Relaxed crystal structures

BeAl3 (Pm-3m), relaxed in r2SCAN:
{"group": "Pm-3m", "cell": {"a": 3.848}, "sites": [["Be", "1a", 0, 0, 0], ["Al", "3c", 0, 0.5, 0.5]]}

PaSi3 (Pm-3m), relaxed in r2SCAN:
{"group": "Pm-3m", "cell": {"a": 4.101}, "sites": [["Pa", "1a", 0, 0, 0], ["Si", "3c", 0, 0.5, 0.5]]}

PaSi3 (Fm-3m), no spin, relaxed in r2SCAN:
{"group": "Fm-3m", "cell": {"a": 8.244}, "sites": [["Pa", "8c", 0.25, 0.25, 0.25], ["Si", "24e", 0.2302, 0, 0]]}
